Relaxed crystal structures

Tl2PdCl4F2 (I4/mmm), relaxed in r2SCAN+rVV10:
{"group": "I4/mmm", "cell": {"a": 6.654, "c": 9.262}, "sites": [["Tl", "4d", 0, 0.5, 0.25], ["Pd", "2a", 0, 0, 0], ["Cl", "8h", 0.2457, 0.2457, 0], ["F", "4e", 0, 0, 0.2092]]}

TlCl (P63/mmc), relaxed in r2SCAN+rVV10:
{"group": "P6_3/mmc", "cell": {"a": 5.375, "c": 6.341}, "sites": [["Tl", "2c", "1/3", "2/3", 0.25], ["Cl", "2d", "1/3", "2/3", 0.75]]}

TlCl (P63/mmc), relaxed in r2SCAN+rVV10:
{"group": "P6_3/mmc", "cell": {"a": 4.312, "c": 7.916}, "sites": [["Tl", "2a", 0, 0, 0], ["Cl", "2c", "1/3", "2/3", 0.25]]}

TlCl2 (I-42m), relaxed in r2SCAN+rVV10:
{"group": "I-42m", "cell": {"a": 6.888, "c": 8.226}, "sites": [["Tl", "2a", 0, 0, 0], ["Tl", "2b", 0, 0, 0.5], ["Cl", "8i", 0.2031, 0.2031, 0.1759]]}

TlCl2 (R3m), relaxed in r2SCAN+rVV10:
{"group": "R3m", "cell": {"a": 7.618, "c": 14.18}, "sites": [["Tl", "3a", 0, 0, 0], ["Tl", "3a", 0, 0, 0.2613], ["Cl", "3a", 0, 0, 0.4288], ["Cl", "9b", 0.1658, 0.8342, 0.8492]]}

TlCl (Fm-3m), relaxed in r2SCANh:
{"group": "Fm-3m", "cell": {"a": 6.446}, "sites": [["Tl", "4a", 0, 0, 0], ["Cl", "4b", 0.5, 0.5, 0.5]]}

TlCl (P4/nmm), relaxed in r2SCAN+rVV10:
{"group": "P4/nmm", "origin": 2, "cell": {"a": 4.408, "c": 6.443}, "sites": [["Tl", "2c", 0.25, 0.25, 0.2714], ["Cl", "2c", 0.25, 0.25, 0.8061]]}

Tl3Cl5 (P-42m), relaxed in r2SCAN+rVV10:
{"group": "P-42m", "cell": {"a": 6.168, "c": 7.775}, "sites": [["Tl", "1a", 0, 0, 0], ["Tl", "2f", 0.5, 0, 0.5], ["Cl", "1b", 0.5, 0.5, 0.5], ["Cl", "4n", 0.2243, 0.2243, 0.1903]]}
